Relaxed surfaces of CuCd2InSe4 (I-42m)

Miller indices refer to the conventional cell with roughly a = 6.0 Å, c = 11.8 Å. A slab's termination, or an adsorbate's site, needn't be the most stable one. Unless it was free, the lattice is the bulk crystal's, which may come from another functional.

A (001) slab (6 Cd, 3 Cu, 3 In and 12 Se atoms), relaxed in r2SCAN+rVV10:
24
Lattice="5.9196 0 0 0 5.9196 0 0 0 32.3557" pbc="T T F"
Cd 0 2.96 8.523
Se 1.706 1.214 8.715
Se 4.214 4.706 8.715
Cu 0 0 10.006
In 2.96 2.96 10.252
Se 4.584 1.395 11.576
Se 1.336 4.525 11.576
Cd 2.96 0 13.135
Cd 0 2.96 13.228
Se 1.579 1.548 14.786
Se 4.34 4.371 14.786
In 0 0 16.178
Cu 2.96 2.96 16.178
Se 4.34 1.548 17.57
Se 1.579 4.371 17.57
Cd 0 2.96 19.128
Cd 2.96 0 19.22
Se 1.336 1.395 20.78
Se 4.584 4.525 20.78
In 2.96 2.96 22.104
Cu 0 0 22.35
Se 4.214 1.214 23.641
Se 1.706 4.706 23.641
Cd 0 2.96 23.833

A (102) slab (10 Cd, 5 Cu, 5 In and 20 Se atoms), relaxed in r2SCAN+rVV10:
40
Lattice="5.9196 0 0 0 16.8457 0 0 0 23.0679" pbc="T T F"
Se 1.42 14.658 7.031
Se 1.622 2.124 7.157
Se 1.444 6.276 7.182
Se 1.538 10.67 7.163
Cu 0.478 12.676 7.811
Cd 0.29 16.798 7.789
Cd 0.316 8.537 7.869
In 0.34 4.11 7.99
Se 4.457 12.73 9.19
Cd 2.771 14.792 9.234
Cu 2.641 2.136 9.327
Se 4.203 0.219 9.43
Cd 2.915 6.381 9.406
In 2.859 10.692 9.368
Se 4.216 4.069 9.518
Se 4.375 8.542 9.64
Se 1.466 2.155 11.449
Cd 5.819 12.774 11.401
In 5.735 0.102 11.534
Se 1.334 6.511 11.548
Cu 5.903 8.525 11.534
Se 1.334 10.539 11.52
Se 1.466 14.895 11.619
Cd 5.819 4.277 11.667
Se 4.375 8.509 13.428
Se 4.216 12.982 13.55
Se 4.203 16.831 13.638
In 2.859 6.359 13.7
Cd 2.915 10.669 13.662
Cu 2.641 14.914 13.741
Cd 2.771 2.258 13.834
Se 4.457 4.32 13.878
In 0.34 12.941 15.078
Cd 0.316 8.513 15.199
Cd 0.29 0.252 15.279
Cu 0.478 4.374 15.257
Se 1.538 6.38 15.905
Se 1.444 10.774 15.886
Se 1.622 14.926 15.911
Se 1.42 2.393 16.037

A (110) slab (6 Cd, 3 Cu, 3 In and 12 Se atoms), relaxed in r2SCAN+rVV10 with the first 8 atoms held:
24
Lattice="7.3091 0 0 -2.515 6.8628 0 0 0 24.9612" pbc="T T F"
In 0 0 11.376
Se 2.407 1.014 11.376
Cu 2.397 3.431 11.376
Se 4.67 4.254 11.376
Se 1.255 4.229 13.352
Cd 3.655 0 13.469
Cd -1.257 3.431 13.469
Se 6.168 0.797 13.585
Se 2.306 0.797 6.994
Se 4.839 4.423 6.994
In 2.715 3.209 7.713
Cu -2.166 6.619 7.779
Cd 3.57 0.035 9.175
Se 6.11 0.838 9.219
Cd 5.989 3.498 9.175
Se 1.185 4.278 9.476
In 2.436 3.404 15.549
Se 2.22 0.801 15.553
Se 4.806 4.503 15.553
Cu 7.118 0.133 15.737
Cd -0.974 3.092 17.105
Cd 1.555 6.714 17.105
Se 1.314 4.188 17.739
Se 6.315 0.694 17.903

A (101) slab (12 Cd, 6 Cu, 6 In and 24 Se atoms), relaxed in r2SCAN+rVV10:
48
Lattice="5.9196 0 0 0 13.3661 0 0 0 30.3021" pbc="T T F"
Se 4.775 4.712 7.529
Se 1.59 11.422 7.676
Cu 0.003 12.875 8.309
Cd 3.177 3.362 8.847
Se 1.592 7.33 8.922
Cd 0.32 9.564 8.982
Se 4.252 0.8 9.096
In 5.857 5.477 9.682
In 2.867 12.087 9.842
Se 1.443 3.499 10.695
Se 4.389 10.121 10.691
Cd 5.87 1.351 11.135
Cd 2.859 7.958 11.126
Se 4.356 5.915 11.807
Se 1.331 12.606 11.889
Cu 2.933 4.078 12.506
Cu 5.858 10.724 12.515
Se 4.34 2.208 13.13
Se 1.37 8.872 13.12
Cd 2.94 0.083 13.819
Cd 5.886 6.736 13.787
Se 1.546 4.705 14.39
Se 4.477 11.377 14.384
In 2.931 9.416 15.146
In 5.891 2.768 15.156
Se 1.517 0.807 15.918
Se 4.505 7.479 15.913
Cd 2.926 5.448 16.515
Cd 5.9 12.102 16.483
Se 4.33 3.312 17.182
Se 1.38 9.976 17.172
Cu 2.898 1.46 17.787
Cu 5.893 8.106 17.796
Se 4.29 12.944 18.413
Se 1.396 6.269 18.495
Cd 5.819 4.226 19.176
Cd 2.91 10.833 19.167
Se 1.43 2.063 19.611
Se 4.403 8.685 19.607
In 5.827 0.097 20.46
In 2.898 6.708 20.62
Se 1.292 11.384 21.206
Cd 3.28 2.621 21.32
Se 4.552 4.854 21.38
Cd 0.218 8.822 21.455
Cu 2.963 12.675 21.993
Se 4.55 0.762 22.626
Se 1.815 7.472 22.773
